Relaxed structures: P-62m CaAgP(10-10) on P63/mmc GaS(0001)

3 cells of CaAgP(10-10) on 8 of GaS(0001), with [1-210] along [11-20]; the film is strained by +2.2% and −1.0% in the plane and −0.3% along its normal. The learned potential PET-MAD placed the film on the substrate, for up to three pairs of terminations. DFT then relaxed up to 6 Å on each side of the interface, with the rest of the substrate held and the rest of the film rigid, and the same atoms of each slab alone.

The interface (36 Ag, 36 Ca, 48 Ga, 36 P and 48 S atoms), relaxed in r2SCAN+rVV10:
204
Lattice="7.1568 0 0 0 12.3959 0 0 0 60.48" pbc="T T F"
S 0 2.069 7.755
S 3.579 2.069 7.755
S 1.789 5.168 7.755
S 5.368 5.168 7.755
S 0 8.267 7.755
S 3.579 8.267 7.755
S 1.789 11.366 7.755
S 5.368 11.366 7.755
Ga 1.789 1.036 8.835
Ga 5.368 1.036 8.835
Ga 0 4.135 8.835
Ga 3.578 4.135 8.835
Ga 1.789 7.234 8.835
Ga 5.368 7.234 8.835
Ga 0 10.333 8.835
Ga 3.578 10.333 8.835
Ga 1.791 1.032 11.28
Ga 5.37 1.032 11.28
Ga 0.002 4.131 11.28
Ga 3.58 4.131 11.28
Ga 1.791 7.23 11.28
Ga 5.37 7.23 11.28
Ga 0.002 10.329 11.28
Ga 3.58 10.329 11.28
S 0 2.066 12.357
S 3.578 2.066 12.357
S 1.789 5.165 12.357
S 5.368 5.165 12.357
S 0 8.264 12.357
S 3.578 8.264 12.357
S 1.789 11.363 12.357
S 5.368 11.363 12.357
S 1.789 1.033 15.508
S 5.368 1.033 15.508
S 0 4.132 15.508
S 3.578 4.132 15.508
S 1.789 7.231 15.508
S 5.368 7.231 15.508
S 0 10.33 15.508
S 3.578 10.33 15.508
Ga 0 2.066 16.582
Ga 3.578 2.066 16.582
Ga 1.789 5.165 16.582
Ga 5.368 5.165 16.582
Ga 0 8.264 16.582
Ga 3.578 8.264 16.582
Ga 1.789 11.363 16.582
Ga 5.368 11.363 16.582
Ga 0 2.066 19.019
Ga 3.578 2.066 19.019
Ga 1.789 5.165 19.019
Ga 5.368 5.165 19.019
Ga 0 8.264 19.019
Ga 3.578 8.264 19.019
Ga 1.789 11.363 19.019
Ga 5.368 11.363 19.019
S 1.789 1.033 20.092
S 5.368 1.033 20.092
S 0 4.132 20.092
S 3.578 4.132 20.092
S 1.789 7.231 20.092
S 5.368 7.231 20.092
S 0 10.33 20.092
S 3.578 10.33 20.092
S 0 2.066 23.243
S 3.578 2.066 23.243
S 1.789 5.165 23.243
S 5.368 5.165 23.243
S 0 8.264 23.243
S 3.578 8.264 23.243
S 1.789 11.363 23.243
S 5.368 11.363 23.243
Ga 1.801 1.041 24.295
Ga 5.358 1.027 24.29
Ga 3.582 4.125 24.301
Ga 7.154 4.142 24.325
Ga 1.791 7.228 24.333
Ga 5.363 7.233 24.317
Ga 0.002 10.339 24.328
Ga 3.578 10.326 24.299
Ga 5.362 1.044 26.701
Ga 1.808 1.052 26.707
Ga 3.59 4.135 26.729
Ga 3.56 10.357 26.722
Ga 0.007 4.127 26.771
Ga 1.772 7.223 26.794
Ga 5.392 7.259 26.767
Ga 0.025 10.325 26.776
S 7.147 2.044 27.761
S 1.819 11.414 27.828
S 5.351 11.363 27.823
S 3.611 2.07 27.867
S 1.823 5.132 27.858
S 5.354 5.186 27.875
S 0.004 8.282 27.878
S 3.573 8.291 27.869
Ag 5.305 6.352 30.33
Ag 5.298 10.73 30.339
Ag 5.268 2.373 30.385
P 0.599 2.366 30.818
P 0.61 6.511 30.81
P 0.607 10.598 30.838
Ca 2.509 0.275 30.928
Ca 2.5 4.446 30.913
Ca 2.553 8.555 30.939
Ca 6.333 8.549 32.242
Ca 6.361 0.305 32.291
Ca 6.358 4.42 32.293
P 4.085 2.362 32.615
P 4.111 6.488 32.577
P 4.121 10.629 32.576
Ag 1.497 2.37 33.204
Ag 1.499 6.497 33.203
Ag 1.498 10.614 33.217
Ca 3.499 0.294 34.645
Ca 3.498 4.432 34.645
Ca 3.504 8.56 34.639
Ag 5.9 2.363 34.712
Ag 5.9 6.5 34.704
P 0.581 8.556 34.747
Ag 5.902 10.62 34.7
P 0.588 0.297 34.762
P 0.586 4.433 34.763
Ag 1.453 2.362 36.203
Ag 1.453 6.494 36.203
Ag 1.453 10.626 36.203
P 4.138 2.364 36.699
P 4.138 6.496 36.699
P 4.138 10.628 36.699
Ca 6.234 0.295 37.174
Ca 6.234 4.427 37.174
Ca 6.234 8.559 37.174
Ca 2.656 0.293 38.24
Ca 2.656 4.425 38.24
Ca 2.656 8.557 38.24
P 0.56 2.369 38.715
P 0.56 6.5 38.715
P 0.56 10.633 38.715
Ag 5.034 2.365 39.209
Ag 5.034 6.497 39.209
Ag 5.034 10.629 39.209
P 4.143 0.299 40.73
Ca 7.083 0.309 40.733
Ag 2.332 2.366 40.73
P 4.143 4.431 40.73
Ca 7.083 4.441 40.733
Ag 2.332 6.498 40.73
P 4.143 8.563 40.73
Ca 7.083 8.573 40.733
Ag 2.332 10.63 40.73
Ag 5.031 2.362 42.253
Ag 5.031 6.494 42.253
Ag 5.031 10.626 42.253
P 0.559 2.364 42.749
P 0.559 6.496 42.749
P 0.559 10.628 42.749
Ca 2.656 0.295 43.224
Ca 2.656 4.427 43.224
Ca 2.656 8.559 43.224
Ca 6.234 0.293 44.29
Ca 6.234 4.425 44.29
Ca 6.234 8.557 44.29
P 4.139 2.369 44.765
P 4.139 6.5 44.765
P 4.139 10.633 44.765
Ag 1.456 2.365 45.259
Ag 1.456 6.497 45.259
Ag 1.456 10.629 45.259
P 0.564 0.299 46.781
Ca 3.504 0.309 46.783
Ag 5.911 2.366 46.78
P 0.564 4.431 46.781
Ca 3.504 4.441 46.783
Ag 5.911 6.498 46.78
P 0.564 8.563 46.781
Ca 3.504 8.573 46.783
Ag 5.911 10.63 46.78
Ag 1.453 2.362 48.303
Ag 1.453 6.494 48.303
Ag 1.453 10.626 48.303
P 4.139 2.371 48.764
P 4.139 6.502 48.764
P 4.139 10.634 48.764
Ca 6.208 0.301 49.269
Ca 6.208 4.433 49.269
Ca 6.208 8.565 49.269
Ca 2.696 0.301 50.302
Ca 2.696 4.433 50.302
Ca 2.696 8.565 50.302
P 0.549 2.367 50.908
P 0.549 6.499 50.908
P 0.549 10.631 50.908
Ag 5.051 2.368 51.293
Ag 5.051 6.5 51.293
Ag 5.051 10.632 51.293
Ag 2.561 2.365 52.622
Ag 2.561 6.497 52.622
Ag 2.561 10.629 52.622
P 4.167 0.3 52.769
Ca 6.984 0.3 52.761
P 4.167 4.432 52.769
Ca 6.984 4.432 52.761
P 4.167 8.564 52.769
Ca 6.984 8.564 52.761

The strained slab of P-62m CaAgP(10-10) alone (36 Ag, 36 Ca and 36 P atoms), relaxed in r2SCAN+rVV10:
108
Lattice="7.1568 0 0 0 12.3959 0 0 0 35.84" pbc="T T F"
Ag 5.358 2.38 6.755
Ag 5.358 6.511 6.756
Ag 5.357 10.644 6.755
P 0.649 2.38 7.023
P 0.649 6.511 7.024
P 0.649 10.644 7.023
Ca 2.55 0.314 7.249
Ca 2.551 4.446 7.25
Ca 2.55 8.578 7.25
Ca 6.381 0.314 8.556
Ca 6.382 4.445 8.557
Ca 6.382 8.578 8.556
P 4.093 2.379 8.919
P 4.093 6.511 8.919
P 4.093 10.643 8.919
Ag 1.5 2.38 9.479
Ag 1.499 6.512 9.48
Ag 1.499 10.646 9.479
P 0.576 0.313 11.039
Ca 3.494 0.313 10.955
Ag 5.897 2.38 11.009
P 0.576 4.444 11.04
Ca 3.495 4.445 10.955
Ag 5.896 6.512 11.009
P 0.576 8.577 11.039
Ca 3.494 8.578 10.955
Ag 5.897 10.643 11.009
Ag 1.439 2.377 12.502
Ag 1.439 6.509 12.502
Ag 1.439 10.641 12.502
P 4.124 2.38 12.998
P 4.124 6.512 12.998
P 4.124 10.644 12.998
Ca 6.221 0.31 13.473
Ca 6.221 4.442 13.473
Ca 6.221 8.575 13.473
Ca 2.642 0.308 14.539
Ca 2.642 4.441 14.539
Ca 2.642 8.572 14.539
P 0.547 2.384 15.014
P 0.547 6.516 15.014
P 0.547 10.648 15.014
Ag 5.021 2.381 15.508
Ag 5.021 6.513 15.508
Ag 5.021 10.645 15.508
P 4.129 0.314 17.03
Ca 7.069 0.325 17.032
Ag 2.319 2.381 17.029
P 4.129 4.446 17.03
Ca 7.069 4.457 17.032
Ag 2.319 6.513 17.029
P 4.129 8.578 17.03
Ca 7.069 8.589 17.032
Ag 2.319 10.645 17.029
Ag 5.018 2.377 18.552
Ag 5.018 6.509 18.552
Ag 5.018 10.641 18.552
P 0.546 2.38 19.048
P 0.546 6.512 19.048
P 0.546 10.644 19.048
Ca 2.642 0.31 19.523
Ca 2.642 4.442 19.523
Ca 2.642 8.575 19.523
Ca 6.221 0.308 20.589
Ca 6.221 4.441 20.589
Ca 6.221 8.572 20.589
P 4.125 2.384 21.065
P 4.125 6.516 21.065
P 4.125 10.648 21.065
Ag 1.442 2.381 21.558
Ag 1.442 6.513 21.558
Ag 1.442 10.645 21.558
P 0.551 0.314 23.08
Ca 3.491 0.325 23.082
Ag 5.897 2.381 23.079
P 0.551 4.446 23.08
Ca 3.491 4.457 23.082
Ag 5.897 6.513 23.079
P 0.551 8.578 23.08
Ca 3.491 8.589 23.082
Ag 5.897 10.645 23.079
Ag 1.439 2.377 24.602
Ag 1.439 6.509 24.602
Ag 1.439 10.641 24.602
P 4.126 2.386 25.064
P 4.126 6.518 25.064
P 4.126 10.65 25.064
Ca 6.194 0.317 25.568
Ca 6.194 4.449 25.568
Ca 6.194 8.581 25.568
Ca 2.683 0.317 26.601
Ca 2.683 4.449 26.601
Ca 2.683 8.581 26.601
P 0.536 2.382 27.207
P 0.536 6.514 27.207
P 0.536 10.646 27.207
Ag 5.037 2.384 27.593
Ag 5.037 6.516 27.593
Ag 5.037 10.648 27.593
Ag 2.547 2.381 28.922
Ag 2.547 6.512 28.922
Ag 2.548 10.644 28.922
P 4.153 0.316 29.068
Ca 6.971 0.315 29.061
P 4.153 4.448 29.068
Ca 6.971 4.447 29.061
P 4.153 8.58 29.068
Ca 6.971 8.579 29.061

The interface (36 Ag, 36 Ca, 48 Ga, 36 P and 48 S atoms), relaxed in r2SCAN+rVV10:
204
Lattice="7.1568 0 0 0 12.3959 0 0 0 60.48" pbc="T T F"
S 0 2.069 7.641
S 3.579 2.069 7.641
S 1.789 5.168 7.641
S 5.368 5.168 7.641
S 0 8.267 7.641
S 3.579 8.267 7.641
S 1.789 11.366 7.641
S 5.368 11.366 7.641
Ga 1.789 1.036 8.721
Ga 5.368 1.036 8.721
Ga 0 4.135 8.721
Ga 3.578 4.135 8.721
Ga 1.789 7.234 8.721
Ga 5.368 7.234 8.721
Ga 0 10.333 8.721
Ga 3.578 10.333 8.721
Ga 1.791 1.032 11.167
Ga 5.37 1.032 11.167
Ga 0.002 4.131 11.167
Ga 3.58 4.131 11.167
Ga 1.791 7.23 11.167
Ga 5.37 7.23 11.167
Ga 0.002 10.329 11.167
Ga 3.58 10.329 11.167
S 0 2.066 12.243
S 3.578 2.066 12.243
S 1.789 5.165 12.243
S 5.368 5.165 12.243
S 0 8.264 12.243
S 3.578 8.264 12.243
S 1.789 11.363 12.243
S 5.368 11.363 12.243
S 1.789 1.033 15.394
S 5.368 1.033 15.394
S 0 4.132 15.394
S 3.578 4.132 15.394
S 1.789 7.231 15.394
S 5.368 7.231 15.394
S 0 10.33 15.394
S 3.578 10.33 15.394
Ga 0 2.066 16.468
Ga 3.578 2.066 16.468
Ga 1.789 5.165 16.468
Ga 5.368 5.165 16.468
Ga 0 8.264 16.468
Ga 3.578 8.264 16.468
Ga 1.789 11.363 16.468
Ga 5.368 11.363 16.468
Ga 0 2.066 18.905
Ga 3.578 2.066 18.905
Ga 1.789 5.165 18.905
Ga 5.368 5.165 18.905
Ga 0 8.264 18.905
Ga 3.578 8.264 18.905
Ga 1.789 11.363 18.905
Ga 5.368 11.363 18.905
S 1.789 1.033 19.978
S 5.368 1.033 19.978
S 0 4.132 19.978
S 3.578 4.132 19.978
S 1.789 7.231 19.978
S 5.368 7.231 19.978
S 0 10.33 19.978
S 3.578 10.33 19.978
S 0 2.066 23.13
S 3.578 2.066 23.13
S 1.789 5.165 23.13
S 5.368 5.165 23.13
S 0 8.264 23.13
S 3.578 8.264 23.13
S 1.789 11.363 23.13
S 5.368 11.363 23.13
Ga 1.783 1.04 24.199
Ga 5.379 1.024 24.16
Ga 3.579 4.14 24.209
Ga 7.152 4.129 24.187
Ga 1.789 7.231 24.232
Ga 5.369 7.23 24.185
Ga 3.577 10.336 24.211
Ga 7.154 10.324 24.184
Ga 1.796 1.016 26.634
Ga 5.371 1.04 26.558
Ga 0.023 4.137 26.616
Ga 5.34 7.256 26.622
Ga 0.03 10.328 26.613
Ga 3.552 4.117 26.656
Ga 1.814 7.198 26.707
Ga 3.545 10.304 26.654
S 3.62 2.038 27.689
S 7.12 2.063 27.715
S 5.385 5.161 27.737
S 1.77 11.38 27.727
S 5.38 11.364 27.682
S 1.771 5.119 27.778
S 3.595 8.272 27.779
S 7.142 8.256 27.77
Ca 5.615 2.366 30.484
Ca 5.638 6.504 30.494
Ca 5.641 10.604 30.544
P 2.854 6.518 30.699
Ag 1.207 8.552 30.747
P 2.862 10.583 30.728
Ag 1.224 0.291 30.785
P 2.817 2.374 30.778
Ag 1.203 4.434 30.759
Ag 3.705 0.279 32.09
Ag 3.69 4.458 32.092
Ag 3.709 8.543 32.119
P 6.319 0.298 32.418
P 6.316 4.431 32.409
P 6.337 8.55 32.453
Ca 1.254 2.367 33.099
Ca 1.285 6.494 33.07
Ca 1.286 10.615 33.078
Ca 4.811 2.365 34.05
Ca 4.833 6.491 34.071
Ca 4.826 10.621 34.07
P 2.749 0.291 34.615
P 2.751 4.43 34.617
P 2.756 8.553 34.623
Ag 0.051 0.29 35.075
Ag 0.053 4.434 35.078
Ag 0.06 8.556 35.073
Ag 4.521 0.299 36.582
Ca 2.115 2.355 36.584
P 6.332 2.366 36.582
Ag 4.521 4.431 36.582
Ca 2.115 6.487 36.584
P 6.332 6.498 36.582
Ag 4.521 8.562 36.582
Ca 2.115 10.619 36.584
P 6.332 10.63 36.582
Ag 0.064 0.303 38.105
Ag 0.064 4.435 38.105
Ag 0.064 8.567 38.105
P 2.749 0.3 38.6
P 2.749 4.432 38.6
P 2.749 8.564 38.6
Ca 4.845 2.369 39.076
Ca 4.845 6.501 39.076
Ca 4.845 10.633 39.076
Ca 1.266 2.372 40.142
Ca 1.266 6.503 40.142
Ca 1.266 10.635 40.142
P 6.328 0.296 40.617
P 6.328 4.428 40.617
P 6.328 8.56 40.617
Ag 3.645 0.299 41.111
Ag 3.645 4.431 41.111
Ag 3.645 8.563 41.111
Ag 0.943 0.299 42.632
P 2.753 2.366 42.632
Ca 5.693 2.355 42.635
Ag 0.943 4.431 42.632
P 2.753 6.498 42.632
Ca 5.693 6.487 42.635
Ag 0.943 8.562 42.632
P 2.753 10.63 42.632
Ca 5.693 10.619 42.635
Ag 3.642 0.303 44.155
Ag 3.642 4.435 44.155
Ag 3.642 8.567 44.155
P 6.327 0.3 44.65
P 6.327 4.432 44.65
P 6.327 8.564 44.65
Ca 1.267 2.369 45.126
Ca 1.267 6.501 45.126
Ca 1.267 10.633 45.126
Ca 4.845 2.372 46.192
Ca 4.845 6.503 46.192
Ca 4.845 10.635 46.192
P 2.749 0.296 46.667
P 2.749 4.428 46.667
P 2.749 8.56 46.667
Ag 0.067 0.299 47.161
Ag 0.067 4.431 47.161
Ag 0.067 8.563 47.161
P 6.36 2.366 48.601
P 6.36 6.498 48.601
P 6.36 10.63 48.601
Ag 4.522 0.302 48.661
Ca 2.115 2.365 48.703
Ag 4.522 4.434 48.661
Ca 2.115 6.497 48.703
Ag 4.522 8.566 48.661
Ca 2.115 10.629 48.703
Ag 0.098 0.302 50.166
Ag 0.098 4.434 50.166
Ag 0.098 8.566 50.166
P 2.713 0.298 50.726
P 2.713 4.431 50.726
P 2.713 8.562 50.726
Ca 5.012 2.365 51.092
Ca 5.012 6.497 51.092
Ca 5.012 10.629 51.092
Ca 1.177 2.368 52.384
Ca 1.177 6.5 52.384
Ca 1.177 10.632 52.384
P 6.452 0.301 52.642
P 6.452 4.433 52.642
P 6.452 8.565 52.642
Ag 4.007 0.299 52.893
Ag 4.007 4.431 52.893
Ag 4.007 8.563 52.893

The strained slab of P-62m CaAgP(10-10) alone (36 Ag, 36 Ca and 36 P atoms), relaxed in r2SCAN+rVV10:
108
Lattice="7.1568 0 0 0 12.3959 0 0 0 35.84" pbc="T T F"
P 2.818 2.363 6.786
Ca 5.619 2.363 6.758
P 2.819 6.496 6.785
Ca 5.62 6.495 6.757
P 2.819 10.628 6.786
Ca 5.621 10.628 6.757
Ag 1.211 0.297 6.934
Ag 1.213 4.43 6.933
Ag 1.213 8.562 6.933
Ag 3.678 0.297 8.253
Ag 3.679 4.43 8.252
Ag 3.679 8.561 8.251
P 6.31 0.297 8.621
P 6.31 4.429 8.62
P 6.31 8.561 8.62
Ca 1.302 2.363 9.219
Ca 1.302 6.495 9.219
Ca 1.303 10.627 9.22
Ca 4.823 2.364 10.256
Ca 4.824 6.495 10.256
Ca 4.823 10.627 10.256
P 2.749 0.296 10.784
P 2.749 4.428 10.784
P 2.749 8.559 10.784
Ag 0.072 0.297 11.243
Ag 0.073 4.429 11.244
Ag 0.073 8.562 11.245
Ag 4.525 0.3 12.756
Ca 2.118 2.357 12.758
P 6.335 2.368 12.756
Ag 4.525 4.432 12.756
Ca 2.118 6.489 12.758
P 6.335 6.5 12.756
Ag 4.525 8.564 12.756
Ca 2.118 10.621 12.758
P 6.335 10.631 12.756
Ag 0.067 0.304 14.279
Ag 0.067 4.436 14.279
Ag 0.067 8.568 14.279
P 2.752 0.302 14.774
P 2.752 4.434 14.774
P 2.752 8.566 14.774
Ca 4.848 2.371 15.25
Ca 4.848 6.503 15.25
Ca 4.848 10.635 15.25
Ca 1.27 2.373 16.316
Ca 1.27 6.505 16.316
Ca 1.27 10.637 16.316
P 6.331 0.298 16.791
P 6.331 4.43 16.791
P 6.331 8.562 16.791
Ag 3.648 0.301 17.285
Ag 3.648 4.433 17.285
Ag 3.648 8.565 17.285
Ag 0.946 0.3 18.806
P 2.757 2.368 18.806
Ca 5.696 2.357 18.809
Ag 0.946 4.432 18.806
P 2.757 6.5 18.806
Ca 5.696 6.489 18.809
Ag 0.946 8.564 18.806
P 2.757 10.631 18.806
Ca 5.696 10.621 18.809
Ag 3.645 0.304 20.329
Ag 3.645 4.436 20.329
Ag 3.645 8.568 20.329
P 6.33 0.302 20.825
P 6.33 4.434 20.825
P 6.33 8.566 20.825
Ca 1.27 2.371 21.3
Ca 1.27 6.503 21.3
Ca 1.27 10.635 21.3
Ca 4.848 2.373 22.366
Ca 4.848 6.505 22.366
Ca 4.848 10.637 22.366
P 2.753 0.298 22.841
P 2.753 4.43 22.841
P 2.753 8.562 22.841
Ag 0.07 0.301 23.335
Ag 0.07 4.433 23.335
Ag 0.07 8.565 23.335
Ag 4.526 0.304 24.835
P 6.364 2.368 24.775
Ag 4.526 4.436 24.835
P 6.364 6.499 24.775
Ag 4.526 8.568 24.835
P 6.364 10.631 24.775
Ca 2.118 2.367 24.878
Ca 2.118 6.499 24.878
Ca 2.118 10.631 24.878
Ag 0.101 0.304 26.34
Ag 0.101 4.436 26.34
Ag 0.101 8.568 26.34
P 2.716 0.3 26.9
P 2.716 4.432 26.9
P 2.716 8.564 26.9
Ca 5.015 2.367 27.266
Ca 5.015 6.499 27.266
Ca 5.015 10.631 27.266
Ca 1.18 2.37 28.558
Ca 1.18 6.502 28.558
Ca 1.18 10.634 28.558
P 6.455 0.303 28.816
P 6.455 4.435 28.816
P 6.455 8.567 28.816
Ag 4.011 0.3 29.067
Ag 4.011 4.433 29.067
Ag 4.011 8.564 29.067

The interface (36 Ag, 36 Ca, 48 Ga, 36 P and 48 S atoms), relaxed in r2SCAN+rVV10:
204
Lattice="7.1568 0 0 0 12.3959 0 0 0 60.48" pbc="T T F"
S 0 2.069 7.325
S 3.579 2.069 7.325
S 1.789 5.168 7.325
S 5.368 5.168 7.325
S 0 8.267 7.325
S 3.579 8.267 7.325
S 1.789 11.366 7.325
S 5.368 11.366 7.325
Ga 1.789 1.036 8.405
Ga 5.368 1.036 8.405
Ga 0 4.135 8.405
Ga 3.578 4.135 8.405
Ga 1.789 7.234 8.405
Ga 5.368 7.234 8.405
Ga 0 10.333 8.405
Ga 3.578 10.333 8.405
Ga 1.791 1.032 10.851
Ga 5.37 1.032 10.851
Ga 0.002 4.131 10.851
Ga 3.58 4.131 10.851
Ga 1.791 7.23 10.851
Ga 5.37 7.23 10.851
Ga 0.002 10.329 10.851
Ga 3.58 10.329 10.851
S 0 2.066 11.927
S 3.578 2.066 11.927
S 1.789 5.165 11.927
S 5.368 5.165 11.927
S 0 8.264 11.927
S 3.578 8.264 11.927
S 1.789 11.363 11.927
S 5.368 11.363 11.927
S 1.789 1.033 15.078
S 5.368 1.033 15.078
S 0 4.132 15.078
S 3.578 4.132 15.078
S 1.789 7.231 15.078
S 5.368 7.231 15.078
S 0 10.33 15.078
S 3.578 10.33 15.078
Ga 0 2.066 16.152
Ga 3.578 2.066 16.152
Ga 1.789 5.165 16.152
Ga 5.368 5.165 16.152
Ga 0 8.264 16.152
Ga 3.578 8.264 16.152
Ga 1.789 11.363 16.152
Ga 5.368 11.363 16.152
Ga 0 2.066 18.589
Ga 3.578 2.066 18.589
Ga 1.789 5.165 18.589
Ga 5.368 5.165 18.589
Ga 0 8.264 18.589
Ga 3.578 8.264 18.589
Ga 1.789 11.363 18.589
Ga 5.368 11.363 18.589
S 1.789 1.033 19.662
S 5.368 1.033 19.662
S 0 4.132 19.662
S 3.578 4.132 19.662
S 1.789 7.231 19.662
S 5.368 7.231 19.662
S 0 10.33 19.662
S 3.578 10.33 19.662
S 0 2.066 22.814
S 3.578 2.066 22.814
S 1.789 5.165 22.814
S 5.368 5.165 22.814
S 0 8.264 22.814
S 3.578 8.264 22.814
S 1.789 11.363 22.814
S 5.368 11.363 22.814
Ga 5.379 1.027 23.849
Ga 1.784 1.036 23.891
Ga 0 4.128 23.889
Ga 3.577 4.133 23.873
Ga 1.785 7.229 23.911
Ga 5.372 7.229 23.866
Ga 3.578 10.339 23.878
Ga 7.151 10.326 23.89
Ga 1.77 1.002 26.329
Ga 5.41 1.045 26.256
Ga 0.054 4.094 26.329
Ga 3.545 4.129 26.303
Ga 5.389 7.26 26.29
Ga 0.021 10.323 26.331
Ga 3.543 10.368 26.308
Ga 1.759 7.178 26.374
S 3.617 2.033 27.358
S 7.149 2.047 27.442
S 5.378 5.16 27.363
S 3.588 8.283 27.356
S 1.774 11.362 27.435
S 5.36 11.377 27.404
S 1.796 5.132 27.478
S 7.136 8.264 27.458
Ca 4.42 0.47 30.043
Ca 4.434 4.577 30.119
Ca 4.484 8.709 30.11
P 2.656 2.526 30.685
P 2.703 6.653 30.661
P 2.714 10.772 30.656
Ag 0.155 2.518 31.241
Ag 0.199 6.65 31.239
Ag 0.202 10.779 31.23
P 6.185 0.444 32.466
P 6.192 4.59 32.489
P 6.213 8.714 32.502
Ca 2.012 0.448 32.576
Ag 4.428 2.505 32.588
Ca 2.006 4.585 32.591
Ag 4.435 6.651 32.598
Ca 2.026 8.717 32.58
Ag 4.443 10.789 32.582
Ag 7.069 2.511 34.14
Ag 7.078 6.654 34.143
Ag 7.079 10.777 34.138
P 2.639 2.514 34.643
P 2.641 6.649 34.644
P 2.641 10.781 34.64
Ca 4.733 0.446 35.06
Ca 4.732 4.579 35.062
Ca 4.733 8.715 35.064
Ca 1.165 0.453 36.151
Ca 1.165 4.585 36.151
Ca 1.165 8.717 36.151
P 6.226 2.509 36.627
P 6.226 6.641 36.627
P 6.226 10.773 36.627
Ag 3.543 2.513 37.12
Ag 3.543 6.645 37.12
Ag 3.543 10.777 37.12
P 2.651 0.447 38.642
Ca 5.591 0.437 38.644
Ag 0.841 2.512 38.641
P 2.651 4.579 38.642
Ca 5.591 4.569 38.644
Ag 0.841 6.644 38.641
P 2.651 8.711 38.642
Ca 5.591 8.701 38.644
Ag 0.841 10.776 38.641
Ag 3.54 2.516 40.164
Ag 3.54 6.648 40.164
Ag 3.54 10.78 40.164
P 6.225 2.514 40.66
P 6.225 6.646 40.66
P 6.225 10.778 40.66
Ca 1.165 0.451 41.135
Ca 1.165 4.583 41.135
Ca 1.165 8.715 41.135
Ca 4.743 0.453 42.202
Ca 4.743 4.585 42.202
Ca 4.743 8.717 42.202
P 2.648 2.509 42.677
P 2.648 6.641 42.677
P 2.648 10.773 42.677
Ag 7.122 2.513 43.17
Ag 7.122 6.645 43.17
Ag 7.122 10.777 43.17
Ca 2.013 0.437 44.694
P 6.23 0.447 44.692
Ag 4.42 2.512 44.692
Ca 2.013 4.569 44.694
P 6.23 4.579 44.692
Ag 4.42 6.644 44.692
Ca 2.013 8.701 44.694
P 6.23 8.711 44.692
Ag 4.42 10.776 44.692
Ag 7.119 2.516 46.214
Ag 7.119 6.648 46.214
Ag 7.119 10.78 46.214
P 2.647 2.514 46.71
P 2.647 6.646 46.71
P 2.647 10.778 46.71
Ca 4.743 0.451 47.185
Ca 4.743 4.583 47.185
Ca 4.743 8.715 47.185
Ca 1.165 0.453 48.252
Ca 1.165 4.585 48.252
Ca 1.165 8.717 48.252
P 6.232 2.516 48.688
P 6.232 6.648 48.688
P 6.232 10.78 48.688
Ag 3.538 2.52 49.189
Ag 3.538 6.652 49.189
Ag 3.538 10.784 49.189
Ag 0.864 2.522 50.694
Ag 0.864 6.654 50.694
Ag 0.864 10.786 50.694
P 2.647 0.451 50.82
Ca 5.623 0.452 50.757
P 2.647 4.583 50.82
Ca 5.623 4.584 50.757
P 2.647 8.715 50.82
Ca 5.623 8.716 50.757
Ag 3.812 2.522 52.088
Ag 3.812 6.654 52.088
Ag 3.812 10.786 52.088
P 6.308 2.518 52.707
P 6.308 6.65 52.707
P 6.308 10.782 52.707
Ca 0.909 0.452 53.161
Ca 0.909 4.584 53.161
Ca 0.909 8.716 53.161

The strained slab of P-62m CaAgP(10-10) alone (36 Ag, 36 Ca and 36 P atoms), relaxed in r2SCAN+rVV10:
108
Lattice="7.1568 0 0 0 12.3959 0 0 0 36" pbc="T T F"
Ca 4.452 0.443 6.491
Ca 4.452 4.574 6.491
Ca 4.453 8.706 6.491
P 2.708 2.509 6.957
P 2.708 6.641 6.957
P 2.708 10.773 6.956
Ag 0.198 2.509 7.579
Ag 0.199 6.644 7.579
Ag 0.199 10.774 7.579
P 6.195 0.442 8.82
P 6.195 4.575 8.82
P 6.195 8.706 8.82
Ca 2.01 0.443 8.909
Ca 2.009 4.575 8.909
Ca 2.01 8.707 8.91
Ag 4.417 2.51 8.953
Ag 4.417 6.641 8.953
Ag 4.417 10.774 8.952
Ag 7.067 2.509 10.473
Ag 7.067 6.64 10.473
Ag 7.068 10.772 10.473
P 2.621 2.509 10.966
P 2.621 6.641 10.966
P 2.621 10.773 10.966
Ca 4.718 0.441 11.402
Ca 4.718 4.573 11.402
Ca 4.718 8.705 11.402
Ca 1.147 0.446 12.479
Ca 1.147 4.578 12.479
Ca 1.147 8.71 12.479
P 6.208 2.502 12.955
P 6.208 6.634 12.955
P 6.208 10.766 12.955
Ag 3.526 2.506 13.448
Ag 3.526 6.638 13.448
Ag 3.526 10.77 13.448
P 2.634 0.44 14.97
Ca 5.574 0.43 14.972
Ag 0.824 2.505 14.969
P 2.634 4.572 14.97
Ca 5.574 4.562 14.972
Ag 0.824 6.637 14.969
P 2.634 8.704 14.97
Ca 5.574 8.694 14.972
Ag 0.824 10.769 14.969
Ag 3.523 2.509 16.492
Ag 3.523 6.641 16.492
Ag 3.523 10.773 16.492
P 6.208 2.507 16.988
P 6.208 6.639 16.988
P 6.208 10.771 16.988
Ca 1.147 0.444 17.463
Ca 1.147 4.576 17.463
Ca 1.147 8.708 17.463
Ca 4.725 0.446 18.529
Ca 4.725 4.578 18.529
Ca 4.725 8.71 18.529
P 2.63 2.502 19.005
P 2.63 6.634 19.005
P 2.63 10.766 19.005
Ag 7.104 2.506 19.498
Ag 7.104 6.638 19.498
Ag 7.104 10.77 19.498
Ca 1.995 0.43 21.022
P 6.212 0.44 21.02
Ag 4.402 2.505 21.02
Ca 1.995 4.562 21.022
P 6.212 4.572 21.02
Ag 4.402 6.637 21.02
Ca 1.995 8.694 21.022
P 6.212 8.704 21.02
Ag 4.402 10.769 21.02
Ag 7.101 2.509 22.542
Ag 7.101 6.641 22.542
Ag 7.101 10.773 22.542
P 2.629 2.507 23.038
P 2.629 6.639 23.038
P 2.629 10.771 23.038
Ca 4.726 0.444 23.513
Ca 4.726 4.576 23.513
Ca 4.726 8.708 23.513
Ca 1.147 0.446 24.58
Ca 1.147 4.578 24.58
Ca 1.147 8.71 24.58
P 6.214 2.509 25.016
P 6.214 6.641 25.016
P 6.214 10.773 25.016
Ag 3.52 2.513 25.517
Ag 3.52 6.645 25.517
Ag 3.52 10.777 25.517
Ag 0.847 2.515 27.022
Ag 0.847 6.647 27.022
Ag 0.847 10.779 27.022
P 2.629 0.444 27.147
Ca 5.606 0.445 27.085
P 2.629 4.576 27.147
Ca 5.606 4.577 27.085
P 2.629 8.708 27.147
Ca 5.606 8.709 27.085
Ag 3.794 2.515 28.415
Ag 3.794 6.647 28.415
Ag 3.794 10.779 28.415
P 6.29 2.511 29.035
P 6.29 6.643 29.035
P 6.29 10.775 29.035
Ca 0.891 0.445 29.489
Ca 0.891 4.577 29.489
Ca 0.891 8.709 29.489
